Relaxed surfaces of CaMg4Ga2 (P42/mnm)

Miller indices refer to the conventional cell with roughly a = 8.4 Å, c = 4.5 Å. A slab's termination, or an adsorbate's site, needn't be the most stable one. Unless it was free, the lattice is the bulk crystal's, which may come from another functional.

A (211) slab (6 Ca, 12 Ga and 24 Mg atoms), relaxed in RPBE:
42
Lattice="9.6988 0 0 -4.3195 11.758 0 0 0 22.8992" pbc="T T F"
Mg 2.054 11.592 7.375
Ga 4.802 2.003 7.812
Mg 3.681 8.846 7.829
Mg 2.4 3.43 8.105
Ga 0.156 1.798 8.252
Mg 1.774 6.584 8.473
Mg -0.497 4.559 8.588
Ca -1.649 11.418 8.644
Mg -1.244 7.624 8.652
Ga 1.074 9.328 8.763
Ca 5.275 5.561 8.862
Mg 7.201 2.381 9.206
Ga 6.039 8.811 9.284
Mg 4.507 11.305 9.418
Mg 4.102 2.546 10.491
Mg 1.462 11.613 10.515
Ga 2.62 4.932 10.636
Ga 7.508 4.624 10.972
Mg 0.151 6.209 11.241
Mg -0.369 9.301 11.319
Ca 0.53 2.43 11.45
Ca 3.22 8.309 11.45
Mg 6.808 7.316 11.58
Mg -3.41 10.408 11.658
Ga 3.251 0.236 11.927
Ga 3.819 11.686 12.263
Mg 6.656 2.314 12.408
Mg 4.978 5.004 12.384
Mg 1.932 5.313 13.481
Ga 0.4 7.806 13.615
Mg 3.558 2.479 13.693
Ca 1.165 11.057 14.037
Ga 5.365 7.289 14.136
Mg -2.016 8.993 14.247
Mg 1.557 0.3 14.312
Ca -1.611 5.2 14.255
Mg 4.665 10.033 14.426
Ga 0.904 3.061 14.647
Mg 8.359 1.43 14.794
Ga 5.957 2.857 15.087
Mg 2.758 7.772 15.07
Mg 4.385 5.026 15.524

A (211) slab with Cl added as an adsorbate (6 Ca, 1 Cl, 12 Ga and 24 Mg atoms), relaxed in RPBE with the first 25 atoms held:
43
Lattice="9.6988 0 0 -4.3195 11.758 0 0 0 22.8992" pbc="T T F"
Mg 2.054 11.592 6.125
Ga 4.802 2.003 6.562
Mg 3.681 8.846 6.579
Mg 2.4 3.43 6.855
Ga 0.156 1.798 7.002
Mg 1.774 6.584 7.223
Mg -0.497 4.559 7.338
Mg -1.244 7.624 7.402
Ca -1.649 11.418 7.394
Ga 1.074 9.328 7.513
Ca 5.275 5.561 7.612
Mg 7.201 2.381 7.956
Ga 6.039 8.811 8.034
Mg 4.507 11.305 8.168
Mg 4.102 2.546 9.241
Mg 1.462 11.613 9.265
Ga 2.62 4.932 9.386
Ga 7.508 4.624 9.722
Mg 0.151 6.209 9.991
Mg -0.369 9.301 10.069
Ca 0.53 2.43 10.2
Ca 3.22 8.309 10.2
Mg 6.808 7.316 10.33
Mg -3.41 10.408 10.408
Ga 3.251 0.236 10.677
Ga 3.802 11.653 11.042
Mg 6.631 2.299 11.135
Mg 4.997 5.003 11.131
Mg 1.96 5.348 12.209
Ga 0.397 7.785 12.304
Mg 3.603 2.469 12.451
Ga 5.274 7.335 12.823
Ca 1.176 11.036 12.864
Ca -1.586 5.227 12.988
Mg -2.031 8.974 12.994
Mg 1.581 0.312 13.082
Mg 4.685 10.061 13.235
Ga 1.012 3.107 13.433
Mg 8.433 1.567 13.452
Ga 5.993 2.927 13.807
Mg 2.693 7.753 13.897
Mg 4.379 5.056 14.273
Cl 2.695 9.976 15.057

A (211) slab with Cl added as an adsorbate (6 Ca, 1 Cl, 12 Ga and 24 Mg atoms), relaxed in RPBE with the first 25 atoms held:
43
Lattice="9.6988 0 0 -4.3195 11.758 0 0 0 22.8992" pbc="T T F"
Mg 2.054 11.592 6.125
Ga 4.802 2.003 6.562
Mg 3.681 8.846 6.579
Mg 2.4 3.43 6.855
Ga 0.156 1.798 7.002
Mg 1.774 6.584 7.223
Mg -0.497 4.559 7.338
Mg -1.244 7.624 7.402
Ca -1.649 11.418 7.394
Ga 1.074 9.328 7.513
Ca 5.275 5.561 7.612
Mg 7.201 2.381 7.956
Ga 6.039 8.811 8.034
Mg 4.507 11.305 8.168
Mg 4.102 2.546 9.241
Mg 1.462 11.613 9.265
Ga 2.62 4.932 9.386
Ga 7.508 4.624 9.722
Mg 0.151 6.209 9.991
Mg -0.369 9.301 10.069
Ca 0.53 2.43 10.2
Ca 3.22 8.309 10.2
Mg 6.808 7.316 10.33
Mg -3.41 10.408 10.408
Ga 3.251 0.236 10.677
Ga 3.806 11.672 10.992
Mg 6.649 2.314 11.159
Mg 4.986 5.008 11.164
Mg 1.979 5.33 12.185
Ga 0.504 7.848 12.352
Mg 3.586 2.488 12.485
Ga 5.382 7.299 12.838
Ca 1.177 11.068 12.777
Ca -1.562 5.211 12.992
Mg -1.99 8.967 12.99
Mg 1.576 0.299 13.059
Mg 4.672 10.029 13.167
Ga 0.923 3.071 13.367
Mg 8.39 1.432 13.519
Ga 5.988 2.868 13.849
Mg 2.774 7.775 14.017
Mg 4.534 5.087 14.435
Cl 3.093 6.317 15.98
